Relaxed point defects in PbGe2O6 (P-31m)

Each is one defect in a periodic cell, named by the atoms that it adds and removes. Nearby atoms may have rearranged, and its site needn't be the most stable one. Unless it was free, the lattice is the bulk crystal's, which may come from another functional.

One interstitial Ge atom (Ge17O48Pb8, charge +3, atomic moments summing to 0.9 μB), loosely relaxed in r2SCAN:
73
Lattice="9.8974 0 0 4.9487 8.5714 0 2.4744 -4.2857 9.1586" pbc="T T T"
Pb 7.413 4.296 0.005
O 4.052 1.56 1.24
O 6.519 2.714 1.239
O 4.288 4.28 1.215
O 9.229 4.282 1.239
O 11.467 5.842 1.238
O 8.988 6.991 1.211
O 1.606 -0.003 1.281
O 6.749 -0.002 1.321
O 9.093 1.388 1.285
O 11.472 2.724 1.317
O 6.518 5.845 1.313
O 14.041 7.177 1.288
Ge 9.898 -0.004 2.288
Ge 2.534 1.461 2.286
Ge 7.364 1.456 2.296
Ge 4.949 2.852 2.288
Ge 9.904 2.919 2.293
Ge 4.943 5.644 2.282
Ge 9.898 5.712 2.286
Ge 7.484 7.109 2.279
Ge 12.312 7.104 2.289
O 10.702 -1.395 3.29
O 3.148 -0.004 3.254
O 8.293 -0.004 3.294
O 10.703 1.387 3.288
O 3.38 2.723 3.336
O 8.328 2.72 3.262
O 5.618 4.282 3.335
O 8.327 5.85 3.335
O 13.272 5.842 3.257
O 10.794 7.005 3.335
O 5.858 1.573 3.363
O 10.558 4.284 3.359
Pb 4.923 -0.016 4.591
Pb 7.434 4.268 4.568
Pb 12.392 4.296 4.591
Pb 9.884 0.016 5.131
O 8.917 -1.701 5.769
O 4.059 -1.575 5.819
O 6.768 -0.004 5.8
O 11.849 -0.003 5.776
O 4.062 1.555 5.831
O 8.907 1.71 5.767
O 11.459 2.702 5.798
O 14.163 4.268 5.828
O 11.465 5.826 5.832
O 6.549 2.808 5.943
O 9.134 4.299 5.948
O 6.542 5.806 5.892
Ge 9.867 -2.876 6.867
Ge 4.978 -2.841 6.858
Ge 7.395 -1.452 6.875
Ge 12.402 -1.417 6.866
Ge 7.387 1.407 6.865
Ge 12.401 1.441 6.876
Ge 14.816 2.837 6.857
Ge 9.933 2.872 6.868
O 10.78 -1.53 7.842
O 8.187 -0.019 7.785
O 10.77 1.471 7.79
O 8.313 -2.717 7.915
O 5.857 -1.547 7.902
O 13.054 0.012 7.906
O 5.86 1.577 7.935
O 13.257 2.723 7.903
O 10.553 4.284 7.933
O 3.456 -2.591 7.965
O 8.412 2.57 7.967
O 15.367 4.281 7.957
Pb 7.436 4.265 8.602
Pb 7.448 -4.278 9.141
Pb 14.826 -0.018 9.142

O in place of one Pb atom (Ge16O49Pb7, charge +2, atomic moments summing to 3.3 μB), loosely relaxed in r2SCAN:
72
Lattice="9.8974 0 0 4.9487 8.5714 0 2.4744 -4.2857 9.1586" pbc="T T T"
Pb 7.419 4.28 0.009
O 10.01 0.122 0.763
O 9.398 1.16 0.988
O 6.777 0.025 1.208
O 1.837 0.065 1.199
O 11.458 2.751 1.244
O 4.295 4.247 1.226
O 11.407 5.832 1.232
O 6.499 5.865 1.2
O 13.839 6.859 1.198
O 8.946 7.011 1.23
O 4.063 1.545 1.26
O 6.55 2.68 1.268
O 9.218 4.25 1.274
Ge 4.906 5.723 2.236
Ge 12.373 7.099 2.237
Ge 2.498 1.45 2.293
Ge 4.939 2.861 2.277
Ge 9.869 5.746 2.276
Ge 7.379 7.148 2.267
Ge 7.287 1.376 2.387
Ge 9.994 2.966 2.391
O 8.143 -0.015 3.234
O 8.371 2.628 3.196
O 5.833 -1.511 3.266
O 3.124 -0.008 3.306
O 10.783 1.543 3.267
O 13.263 2.743 3.308
O 5.638 4.295 3.287
O 8.292 5.847 3.304
O 13.246 5.808 3.339
O 15.716 7.018 3.291
O 5.801 1.582 3.401
O 10.547 4.358 3.403
Pb 7.404 4.304 4.539
Pb 4.901 -0.043 4.59
Pb 9.889 -0.009 4.574
Pb 12.422 4.307 4.603
O 6.515 -2.705 5.813
O 4.025 -1.578 5.815
O 9.006 -1.562 5.838
O 6.766 -0.003 5.784
O 11.688 -0.004 5.828
O 8.994 1.572 5.783
O 13.932 1.57 5.805
O 11.47 2.724 5.794
O 14.206 4.292 5.834
O 6.572 2.804 5.899
O 9.125 4.287 5.91
O 6.562 5.78 5.954
Ge 7.426 1.398 6.831
Ge 9.922 2.846 6.84
Ge 14.828 2.839 6.85
Ge 4.978 -2.843 6.851
Ge 9.881 -2.839 6.89
Ge 7.418 -1.424 6.861
Ge 12.361 -1.396 6.878
Ge 12.37 1.434 6.859
O 5.837 1.523 7.826
O 10.6 4.283 7.849
O 3.387 -2.729 7.916
O 8.314 -2.73 7.903
O 10.798 -1.557 7.944
O 5.837 -1.543 7.896
O 8.109 0.007 7.885
O 13.055 0.006 7.897
O 10.787 1.554 7.885
O 8.309 2.748 7.89
O 13.27 2.737 7.893
O 15.548 4.271 7.931
Pb 12.339 4.282 9.147
Pb 14.872 0.052 9.153

O in place of one Pb atom (Ge16O49Pb7, charge -2, atomic moments summing to 1.8 μB), loosely relaxed in r2SCAN:
72
Lattice="9.8974 0 0 4.9487 8.5714 0 2.4744 -4.2857 9.1586" pbc="T T T"
Pb 4.917 0.002 0.02
Pb 7.404 4.296 0.021
Pb 12.372 4.28 0.026
O 6.711 0 1.248
O 9.198 4.308 1.243
O 11.445 5.825 1.247
O 9.006 7.006 1.248
O 1.85 0.004 1.29
O 4.066 1.575 1.258
O 8.941 1.626 1.296
O 6.494 2.747 1.262
O 11.48 2.764 1.274
O 4.268 4.268 1.263
O 6.528 5.815 1.295
O 13.896 6.933 1.318
Ge 2.456 1.397 2.247
Ge 9.865 2.836 2.25
Ge 7.438 1.436 2.265
Ge 4.94 2.861 2.307
Ge 4.923 5.731 2.28
Ge 9.882 5.712 2.283
Ge 12.387 7.126 2.263
Ge 7.399 7.186 2.256
O 8.05 -0.008 3.337
O 5.861 1.567 3.327
O 10.813 1.602 3.338
O 3.364 2.71 3.323
O 5.595 4.293 3.345
O 10.524 4.274 3.308
O 8.316 5.88 3.315
O 10.816 6.985 3.304
O 3.186 0.006 3.359
O 8.292 2.76 3.37
O 13.234 5.782 3.384
O 15.749 6.988 3.37
Pb 4.965 -0.032 4.534
Pb 9.902 0.035 4.495
Pb 7.438 4.306 4.556
Pb 12.323 4.264 4.56
O 4.076 -1.53 5.805
O 8.953 -1.533 5.776
O 6.735 0.018 5.849
O 11.687 -0.014 5.847
O 9.026 1.52 5.796
O 13.905 1.551 5.785
O 11.463 2.738 5.845
O 9.219 4.29 5.848
O 6.504 -2.733 5.852
O 6.528 2.756 5.88
O 14.242 4.287 5.927
O 6.536 5.816 5.874
Ge 9.87 -2.744 6.781
Ge 14.822 2.754 6.799
Ge 4.913 -2.851 6.909
Ge 7.4 -1.432 6.86
Ge 12.41 -1.425 6.895
Ge 7.459 1.43 6.889
Ge 12.355 1.422 6.861
Ge 9.862 2.853 6.9
O 8.353 -2.739 7.881
O 3.413 -2.628 7.9
O 5.869 -1.556 7.919
O 10.773 -1.539 7.871
O 8.107 -0.04 7.893
O 13.062 0.036 7.898
O 5.831 1.539 7.883
O 10.817 1.557 7.906
O 8.368 2.624 7.895
O 13.298 2.739 7.886
O 10.606 4.282 7.89
O 15.602 4.288 8.081
O 16.764 4.283 8.595

O in place of one Pb atom (Ge16O49Pb7, charge +3, atomic moments summing to 2.5 μB), loosely relaxed in r2SCAN:
72
Lattice="9.8974 0 0 4.9487 8.5714 0 2.4744 -4.2857 9.1586" pbc="T T T"
Pb 7.423 4.284 0.004
O 9.997 0.014 0.688
O 9.388 1.018 0.978
O 1.754 0.01 1.211
O 6.782 0.038 1.211
O 4.021 1.554 1.244
O 11.423 2.725 1.227
O 4.271 4.292 1.236
O 6.515 5.848 1.227
O 11.465 5.857 1.235
O 8.959 7.022 1.237
O 13.935 6.962 1.215
O 6.517 2.69 1.262
O 9.245 4.273 1.269
Ge 2.469 1.451 2.289
Ge 4.907 2.869 2.267
Ge 4.945 5.713 2.28
Ge 9.899 5.762 2.269
Ge 7.404 7.115 2.293
Ge 12.376 7.138 2.257
Ge 7.256 1.403 2.391
Ge 9.994 2.994 2.403
O 8.164 0.018 3.211
O 10.752 1.532 3.244
O 8.362 2.646 3.175
O 5.845 -1.497 3.274
O 3.102 -0.002 3.288
O 13.234 2.754 3.296
O 5.625 4.281 3.305
O 8.323 5.841 3.318
O 13.27 5.858 3.319
O 15.731 7.018 3.309
O 5.768 1.582 3.393
O 10.581 4.375 3.398
Pb 4.891 -0.041 4.599
Pb 9.893 -0.001 4.6
Pb 7.406 4.303 4.551
Pb 12.434 4.318 4.607
O 6.524 -2.706 5.81
O 4.025 -1.58 5.818
O 9.007 -1.562 5.84
O 6.766 -0.004 5.785
O 11.691 -0.006 5.835
O 8.987 1.578 5.78
O 13.929 1.566 5.806
O 11.469 2.717 5.791
O 14.208 4.293 5.828
O 6.572 2.804 5.906
O 9.128 4.284 5.907
O 6.56 5.781 5.953
Ge 4.984 -2.851 6.841
Ge 7.42 1.394 6.832
Ge 9.928 2.845 6.833
Ge 14.826 2.83 6.846
Ge 9.882 -2.837 6.887
Ge 7.42 -1.421 6.867
Ge 12.359 -1.4 6.879
Ge 12.367 1.436 6.865
O 5.84 1.529 7.846
O 3.382 -2.753 7.913
O 8.321 -2.731 7.901
O 5.835 -1.555 7.889
O 8.108 0.009 7.887
O 13.048 -0.001 7.898
O 10.784 1.558 7.887
O 8.315 2.74 7.898
O 13.274 2.737 7.89
O 10.596 4.28 7.855
O 15.551 4.266 7.926
O 10.805 -1.569 7.959
Pb 4.959 0.029 9.132
Pb 12.346 4.287 9.135

O in place of one Pb atom (Ge16O49Pb7, charge +1, atomic moments summing to 2.5 μB), loosely relaxed in r2SCAN:
72
Lattice="9.8974 0 0 4.9487 8.5714 0 2.4744 -4.2857 9.1586" pbc="T T T"
O 10.008 0.158 0.719
O 9.393 1.194 0.965
O 6.779 0.031 1.208
O 1.852 0.081 1.194
O 4.29 4.244 1.229
O 11.415 5.826 1.227
O 6.5 5.87 1.178
O 13.85 6.871 1.188
O 8.953 7.02 1.219
O 4.072 1.546 1.277
O 6.553 2.678 1.274
O 11.474 2.782 1.312
O 9.221 4.245 1.276
Ge 4.908 5.721 2.223
Ge 12.382 7.101 2.226
Ge 7.378 7.156 2.248
Ge 2.5 1.459 2.31
Ge 4.943 2.868 2.292
Ge 9.874 5.753 2.266
Ge 7.297 1.376 2.397
Ge 9.99 2.969 2.415
O 8.163 -0.016 3.229
O 8.365 2.638 3.207
O 5.842 -1.505 3.252
O 3.118 -0.008 3.306
O 10.775 1.531 3.278
O 13.274 2.744 3.335
O 5.659 4.304 3.278
O 13.248 5.809 3.329
O 8.29 5.853 3.28
O 15.712 7.029 3.263
O 5.808 1.579 3.412
O 10.54 4.373 3.411
Pb 4.9 -0.051 4.598
Pb 9.912 -0.029 4.598
Pb 7.41 4.336 4.573
Pb 12.399 4.324 4.621
O 6.485 -2.717 5.842
O 4.037 -1.565 5.797
O 8.98 -1.579 5.824
O 6.764 -0.001 5.789
O 8.988 1.553 5.782
O 13.932 1.565 5.812
O 11.467 2.702 5.787
O 9.174 4.263 5.846
O 14.199 4.279 5.824
O 11.456 -2.735 5.868
O 11.693 -0.031 5.854
O 6.571 2.809 5.914
Ge 7.424 1.394 6.845
Ge 9.912 2.841 6.826
Ge 4.911 -2.85 6.919
Ge 9.885 -2.845 6.865
Ge 12.392 -1.455 6.936
Ge 7.404 -1.436 6.857
Ge 12.364 1.417 6.856
Ge 14.823 2.829 6.859
O 5.831 1.514 7.837
O 3.413 -2.672 7.898
O 8.323 -2.741 7.895
O 10.782 -1.575 7.945
O 5.871 -1.547 7.917
O 8.116 -0.005 7.882
O 13.038 0.03 7.912
O 10.779 1.551 7.881
O 8.313 2.734 7.891
O 13.26 2.744 7.888
O 10.597 4.262 7.853
O 15.547 4.268 7.918
Pb 4.951 0.012 9.139
Pb 12.341 4.293 9.136
Pb 9.897 -0.013 9.156

O in place of one Pb atom (Ge16O49Pb7, charge -1, atomic moments summing to 0.9 μB), loosely relaxed in r2SCAN:
72
Lattice="9.8974 0 0 4.9487 8.5714 0 2.4744 -4.2857 9.1586" pbc="T T T"
Pb 7.406 4.288 0.007
Pb 12.37 4.287 0.009
O 6.725 -0.004 1.247
O 9.2 4.314 1.237
O 11.439 5.836 1.232
O 1.761 0.007 1.257
O 4.055 1.547 1.265
O 8.952 1.617 1.27
O 6.495 2.732 1.256
O 11.499 2.76 1.278
O 4.275 4.256 1.254
O 6.546 5.817 1.298
O 13.904 6.933 1.291
O 8.986 7.037 1.255
Ge 9.867 2.838 2.229
Ge 7.45 1.433 2.263
Ge 2.495 1.452 2.292
Ge 4.956 2.864 2.306
Ge 4.925 5.723 2.26
Ge 9.893 5.71 2.276
Ge 7.425 7.137 2.303
Ge 12.397 7.122 2.258
O 10.796 -1.535 3.319
O 3.151 0.006 3.324
O 8.056 -0.01 3.333
O 5.862 1.559 3.328
O 10.815 1.557 3.289
O 3.387 2.727 3.345
O 5.616 4.304 3.336
O 10.536 4.263 3.3
O 8.341 5.868 3.339
O 10.82 6.984 3.302
O 8.308 2.75 3.356
O 13.244 5.783 3.366
Pb 4.972 -0.038 4.535
Pb 9.882 0.042 4.529
Pb 7.448 4.283 4.573
Pb 12.32 4.286 4.576
O 4.075 -1.522 5.802
O 8.937 -1.538 5.76
O 11.671 -0.016 5.841
O 9.018 1.536 5.804
O 13.892 1.539 5.761
O 6.497 -2.744 5.876
O 6.736 0.023 5.856
O 6.53 2.763 5.886
O 11.451 2.75 5.854
O 9.226 4.292 5.862
O 14.24 4.285 5.917
O 6.536 5.816 5.859
Ge 9.869 -2.739 6.758
Ge 14.812 2.739 6.769
Ge 4.904 -2.846 6.924
Ge 7.392 -1.426 6.865
Ge 12.407 -1.425 6.894
Ge 7.458 1.435 6.904
Ge 12.342 1.42 6.856
Ge 9.852 2.857 6.922
O 8.359 -2.738 7.873
O 3.403 -2.627 7.906
O 5.871 -1.555 7.93
O 10.766 -1.542 7.858
O 8.109 -0.041 7.897
O 13.056 0.041 7.891
O 5.821 1.542 7.872
O 10.818 1.559 7.914
O 8.358 2.631 7.918
O 13.297 2.738 7.869
O 10.567 4.286 7.963
O 15.614 4.285 8.139
O 16.745 4.278 8.672
Pb 7.44 -4.284 9.153

O in place of one Pb atom (Ge16O49Pb7, charge -3, atomic moments summing to 0.9 μB), loosely relaxed in r2SCAN:
72
Lattice="9.8974 0 0 4.9487 8.5714 0 2.4744 -4.2857 9.1586" pbc="T T T"
Pb 4.934 0.002 0.012
Pb 2.48 4.282 0.014
Pb 7.412 4.295 0.01
O 11.449 5.827 1.246
O 1.844 0.003 1.289
O 6.71 0.004 1.272
O 4.073 1.569 1.257
O 8.951 1.625 1.327
O 6.498 2.747 1.265
O 11.484 2.769 1.281
O 4.27 4.266 1.262
O 9.203 4.313 1.252
O 6.535 5.81 1.301
O 13.906 6.94 1.333
O 9.012 7.01 1.25
Ge 2.461 1.395 2.245
Ge 7.446 1.443 2.28
Ge 9.866 2.842 2.266
Ge 4.942 2.86 2.309
Ge 4.923 5.728 2.285
Ge 9.889 5.717 2.289
Ge 12.394 7.124 2.269
Ge 7.404 7.188 2.255
O 5.863 1.571 3.334
O 10.823 1.602 3.344
O 3.366 2.708 3.32
O 5.6 4.291 3.341
O 10.54 4.279 3.316
O 8.322 5.881 3.318
O 10.818 6.99 3.31
O 3.191 0.008 3.355
O 8.049 -0.009 3.352
O 8.289 2.779 3.382
O 13.232 5.78 3.382
O 5.861 6.986 3.372
Pb 4.966 -0.018 4.549
Pb 9.91 0.018 4.514
Pb 7.435 4.308 4.582
Pb 12.345 4.265 4.578
O 6.506 -2.717 5.835
O 4.084 -1.521 5.796
O 8.971 -1.545 5.795
O 11.706 -0.024 5.845
O 9.038 1.505 5.786
O 13.929 1.557 5.804
O 11.467 2.718 5.833
O 9.249 4.289 5.831
O 6.748 0.028 5.85
O 6.525 2.75 5.873
O 14.184 4.283 5.86
O 16.424 5.828 5.86
Ge 9.871 -2.791 6.822
Ge 14.825 2.798 6.836
Ge 4.928 -2.848 6.904
Ge 7.408 -1.422 6.852
Ge 12.416 -1.445 6.91
Ge 12.37 1.411 6.856
Ge 7.469 1.45 6.903
Ge 9.877 2.842 6.892
O 8.315 -2.727 7.882
O 3.443 -2.641 7.878
O 5.88 -1.543 7.915
O 10.777 -1.533 7.874
O 8.112 -0.036 7.897
O 13.071 0.028 7.903
O 5.837 1.535 7.885
O 10.835 1.539 7.902
O 8.408 2.62 7.884
O 13.264 2.727 7.888
O 10.632 4.279 7.871
O 15.392 4.292 7.926
O 16.57 4.286 8.593

O in place of one Ge atom (Ge15O49Pb8, charge +2, atomic moments summing to 1.7 μB), loosely relaxed in r2SCAN:
72
Lattice="9.8974 0 0 4.9487 8.5714 0 2.4744 -4.2857 9.1586" pbc="T T T"
O 9.184 4.394 1.095
O 6.744 -0.026 1.205
O 6.532 5.918 1.216
O 11.509 5.877 1.203
O 13.99 7.044 1.245
O 1.773 0.071 1.274
O 4.063 1.592 1.254
O 6.563 2.751 1.306
O 4.352 4.315 1.262
O 9.027 7.056 1.267
O 8.986 1.621 1.37
O 11.541 2.908 1.355
Ge 9.977 5.696 2.247
Ge 7.266 1.33 2.282
Ge 2.475 1.523 2.269
Ge 4.961 2.88 2.303
Ge 4.995 5.741 2.286
Ge 12.398 7.13 2.27
Ge 7.462 7.179 2.266
O 9.476 2.433 2.381
O 10.733 4.278 3.218
O 8.358 5.747 3.224
O 3.144 0.029 3.311
O 8.123 -0.001 3.278
O 8.42 2.589 3.258
O 5.685 4.305 3.328
O 13.33 5.876 3.312
O 5.919 6.988 3.34
O 10.816 7.009 3.307
O 5.83 1.564 3.363
O 3.427 2.73 3.362
O 10.919 1.492 3.505
Pb 9.898 -0.119 4.629
Pb 4.907 -0.036 4.591
Pb 12.421 4.308 4.58
Pb 7.357 4.44 4.67
O 8.989 1.541 5.737
O 6.733 -0.023 5.783
O 11.5 2.736 5.807
O 6.518 2.751 5.796
O 9.209 4.296 5.77
O 11.445 5.835 5.825
O 11.432 -2.662 5.912
O 3.989 -1.566 5.872
O 8.979 -1.599 5.868
O 11.689 -0.009 5.892
O 13.951 1.524 5.876
O 14.193 4.297 5.866
Ge 7.411 1.413 6.771
Ge 9.91 2.837 6.77
Ge 4.927 -2.86 6.861
Ge 7.385 -1.452 6.85
Ge 12.367 1.442 6.883
Ge 14.842 2.85 6.877
Ge 9.876 -2.865 6.95
Ge 12.343 -1.403 6.97
O 8.054 -0.004 7.847
O 8.352 2.666 7.807
O 3.369 -2.737 7.947
O 8.292 -2.722 7.933
O 5.829 -1.565 7.885
O 5.881 1.563 7.875
O 10.773 1.581 7.863
O 13.267 2.74 7.9
O 10.518 4.265 7.863
O 15.553 4.272 7.932
O 10.767 -1.573 8.003
O 12.995 0.021 8.014
Pb 9.79 0.063 9.085
Pb 7.528 4.149 9.063
Pb 12.316 4.284 9.122
Pb 5.017 0.015 9.158

O in place of one Ge atom (Ge15O49Pb8, charge -2), loosely relaxed in r2SCAN:
72
Lattice="9.8974 0 0 4.9487 8.5714 0 2.4744 -4.2857 9.1586" pbc="T T T"
Pb 12.366 4.31 0.021
Pb 9.93 8.533 0.026
Pb 7.471 4.327 0.054
O 11.653 2.671 0.943
O 1.829 0.006 1.182
O 4.152 1.557 1.226
O 4.32 4.333 1.236
O 9.164 4.301 1.193
O 11.461 5.891 1.249
O 6.77 0.09 1.318
O 6.553 2.759 1.325
O 6.502 5.91 1.268
O 9.014 7.019 1.264
O 13.929 7.065 1.261
O 9.047 1.421 1.44
Ge 2.499 1.518 2.096
O 9.883 2.223 2.291
Ge 4.944 2.904 2.289
Ge 9.886 5.556 2.289
Ge 4.939 5.76 2.287
Ge 7.446 7.182 2.282
Ge 12.333 7.185 2.296
Ge 7.386 1.529 2.476
O 10.742 1.433 3.142
O 13.226 2.757 3.241
O 10.798 -1.513 3.318
O 3.104 0.083 3.269
O 5.55 4.335 3.347
O 8.316 5.888 3.329
O 13.28 5.918 3.316
O 10.764 7.018 3.313
O 8.048 0.014 3.399
O 5.753 1.584 3.385
O 10.618 4.292 3.362
O 8.14 2.729 3.583
Pb 4.905 -0.036 4.547
Pb 12.314 4.323 4.508
Pb 9.842 -0.048 4.614
Pb 7.396 4.313 4.565
O 6.532 -2.71 5.839
O 4.024 -1.574 5.823
O 11.673 -0.023 5.807
O 4.04 1.545 5.817
O 11.473 2.697 5.778
O 9.223 4.289 5.85
O 14.126 4.273 5.848
O 16.388 5.835 5.831
O 8.98 -1.587 5.859
O 6.736 0.002 5.852
O 9.001 1.527 5.854
O 6.512 2.742 5.91
Ge 12.357 1.416 6.836
Ge 9.918 2.859 6.827
Ge 4.964 -2.86 6.861
Ge 9.878 -2.88 6.891
Ge 7.414 -1.434 6.892
Ge 12.354 -1.44 6.875
Ge 7.418 1.413 6.874
Ge 14.83 2.835 6.862
O 3.352 -2.772 7.843
O 8.321 -2.741 7.928
O 5.848 -1.552 7.867
O 10.795 -1.593 7.917
O 8.131 -0.011 7.913
O 13.038 -0.002 7.851
O 5.841 1.543 7.926
O 10.802 1.572 7.861
O 8.353 2.69 7.898
O 13.268 2.702 7.89
O 10.609 4.275 7.878
O 15.493 4.268 7.93
Pb 7.464 4.238 9.107

O in place of one Ge atom (Ge15O49Pb8, charge +3, atomic moments summing to 2.5 μB), loosely relaxed in r2SCAN:
72
Lattice="9.8974 0 0 4.9487 8.5714 0 2.4744 -4.2857 9.1586" pbc="T T T"
O 9.221 4.415 1.018
O 6.721 -0.054 1.224
O 11.534 2.785 1.237
O 6.505 5.92 1.218
O 8.985 7.075 1.25
O 1.735 0.073 1.319
O 4.045 1.575 1.271
O 6.545 2.742 1.308
O 4.323 4.311 1.262
O 11.516 5.807 1.251
O 13.963 7.041 1.262
O 8.957 1.633 1.362
Ge 9.902 5.743 2.206
Ge 7.234 1.319 2.291
Ge 2.49 1.477 2.322
Ge 4.944 2.879 2.301
Ge 4.973 5.737 2.291
Ge 12.387 7.128 2.312
Ge 7.429 7.169 2.28
O 9.433 2.449 2.356
O 10.906 4.313 2.989
O 8.4 2.603 3.247
O 8.339 5.734 3.218
O 3.139 -0.002 3.338
O 8.114 0.009 3.291
O 13.292 2.754 3.349
O 5.665 4.302 3.329
O 13.321 5.873 3.334
O 10.786 6.993 3.303
O 5.804 1.565 3.372
O 5.897 6.982 3.358
O 10.926 1.574 3.548
Pb 9.911 -0.11 4.642
Pb 4.909 -0.039 4.609
Pb 12.462 4.323 4.614
Pb 7.338 4.442 4.682
O 9 1.546 5.727
O 9.232 4.293 5.734
O 6.735 -0.022 5.79
O 11.519 2.74 5.801
O 6.523 2.754 5.798
O 11.454 5.837 5.812
O 11.442 -2.657 5.925
O 3.997 -1.565 5.883
O 8.988 -1.601 5.873
O 11.706 -0.008 5.903
O 13.96 1.536 5.887
O 14.215 4.303 5.889
Ge 4.929 -2.868 6.85
Ge 7.398 -1.449 6.846
Ge 7.428 1.419 6.76
Ge 9.919 2.839 6.766
Ge 12.38 1.439 6.894
Ge 14.857 2.855 6.887
Ge 9.893 -2.852 6.972
Ge 12.353 -1.401 6.985
O 8.054 0.002 7.847
O 8.362 2.673 7.799
O 8.297 -2.718 7.935
O 5.844 -1.584 7.886
O 5.908 1.583 7.882
O 10.781 1.586 7.857
O 13.286 2.727 7.934
O 10.526 4.266 7.854
O 15.555 4.275 7.949
O 3.38 -2.745 7.956
O 10.778 -1.564 8.015
O 13.019 0.024 8.027
Pb 7.363 -4.265 9.117
Pb 5.062 0.019 9.104
Pb 9.783 0.067 9.088
Pb 7.523 4.133 9.068

O in place of one Ge atom (Ge15O49Pb8, charge +1, atomic moments summing to 0.9 μB), loosely relaxed in r2SCAN:
72
Lattice="9.8974 0 0 4.9487 8.5714 0 2.4744 -4.2857 9.1586" pbc="T T T"
Pb 2.511 4.304 0.002
O 6.73 -0.036 1.208
O 9.163 4.348 1.156
O 6.517 5.903 1.235
O 11.488 5.852 1.224
O 1.777 0.043 1.266
O 4.028 1.561 1.27
O 8.941 1.647 1.339
O 6.516 2.715 1.292
O 11.53 2.859 1.312
O 4.319 4.308 1.26
O 9.002 7.007 1.265
O 13.966 7.041 1.251
Ge 7.254 1.327 2.286
Ge 2.417 1.5 2.314
O 9.419 2.556 2.298
Ge 4.927 2.863 2.293
Ge 9.925 5.623 2.253
Ge 4.975 5.73 2.287
Ge 12.366 7.114 2.282
Ge 7.446 7.157 2.287
O 8.377 2.623 3.232
O 3.14 0.01 3.313
O 8.088 -0.007 3.281
O 5.664 4.286 3.321
O 10.715 4.268 3.267
O 8.348 5.808 3.311
O 13.316 5.871 3.317
O 5.893 6.981 3.343
O 10.787 6.989 3.302
O 10.819 1.481 3.416
O 5.812 1.558 3.367
O 3.394 2.733 3.352
Pb 9.924 -0.058 4.592
Pb 4.921 -0.049 4.589
Pb 12.412 4.308 4.575
Pb 7.369 4.438 4.65
O 8.995 1.563 5.747
O 6.53 -2.725 5.837
O 6.75 -0.011 5.81
O 4.073 1.559 5.834
O 11.513 2.743 5.814
O 6.548 2.764 5.805
O 9.228 4.301 5.789
O 11.457 -2.667 5.905
O 4.021 -1.581 5.858
O 9.007 -1.562 5.861
O 11.71 -0.006 5.877
O 14.208 4.31 5.86
Ge 7.436 1.417 6.801
Ge 9.928 2.839 6.783
Ge 4.959 -2.852 6.867
Ge 9.896 -2.844 6.933
Ge 7.42 -1.433 6.87
Ge 12.373 -1.398 6.949
Ge 12.396 1.441 6.866
Ge 14.86 2.861 6.866
O 8.37 2.682 7.827
O 3.391 -2.733 7.944
O 8.315 -2.725 7.926
O 5.854 -1.557 7.897
O 8.109 0.007 7.872
O 13.084 0.023 7.914
O 5.89 1.574 7.874
O 10.802 1.574 7.856
O 13.287 2.742 7.897
O 10.542 4.269 7.872
O 15.567 4.283 7.927
O 10.802 -1.568 7.984
Pb 9.871 0.053 9.149
Pb 7.526 4.157 9.082
Pb 12.317 4.28 9.142

O in place of one Ge atom (Ge15O49Pb8, charge -1, atomic moments summing to 0.9 μB), loosely relaxed in r2SCAN:
72
Lattice="9.8974 0 0 4.9487 8.5714 0 2.4744 -4.2857 9.1586" pbc="T T T"
Pb 7.472 4.331 0.043
Pb 12.35 4.321 0.012
Pb 9.919 8.528 0.015
O 11.601 2.656 1.007
O 1.814 0.009 1.204
O 4.122 1.567 1.222
O 4.291 4.329 1.245
O 9.167 4.313 1.193
O 11.463 5.887 1.243
O 6.786 0.08 1.29
O 6.547 2.76 1.317
O 6.497 5.908 1.265
O 9.012 7.029 1.275
O 13.936 7.064 1.252
O 9.065 1.503 1.414
Ge 2.51 1.491 2.149
O 9.895 2.314 2.274
Ge 4.94 2.899 2.287
Ge 9.888 5.571 2.289
Ge 4.941 5.756 2.286
Ge 7.439 7.174 2.285
Ge 12.34 7.178 2.291
Ge 7.373 1.501 2.432
O 10.715 1.497 3.149
O 5.82 -1.547 3.306
O 10.792 -1.51 3.32
O 3.093 0.072 3.291
O 13.23 2.755 3.257
O 5.58 4.326 3.336
O 8.314 5.878 3.33
O 13.285 5.914 3.315
O 8.068 0.011 3.368
O 5.762 1.573 3.366
O 10.625 4.306 3.364
O 8.182 2.672 3.555
Pb 12.317 4.333 4.527
Pb 9.828 -0.074 4.629
Pb 4.918 -0.041 4.563
Pb 7.418 4.313 4.563
O 4.019 -1.581 5.83
O 11.669 -0.02 5.808
O 4.048 1.541 5.813
O 9.009 1.519 5.845
O 11.476 2.701 5.777
O 9.217 4.285 5.847
O 14.134 4.275 5.846
O 16.387 5.834 5.83
O 6.519 -2.705 5.861
O 8.966 -1.598 5.867
O 6.741 -0.008 5.852
O 6.526 2.74 5.877
Ge 12.364 1.419 6.835
Ge 9.923 2.853 6.824
Ge 4.951 -2.862 6.871
Ge 9.879 -2.881 6.893
Ge 7.406 -1.437 6.913
Ge 12.345 -1.444 6.873
Ge 7.424 1.409 6.865
Ge 14.841 2.838 6.851
O 3.345 -2.772 7.866
O 8.317 -2.747 7.937
O 10.79 -1.59 7.916
O 5.827 -1.546 7.898
O 8.125 -0.01 7.919
O 13.04 -0.007 7.853
O 5.85 1.552 7.911
O 10.81 1.574 7.862
O 8.359 2.681 7.886
O 13.277 2.702 7.885
O 10.592 4.273 7.884
O 15.511 4.266 7.924
Pb 7.475 4.212 9.095
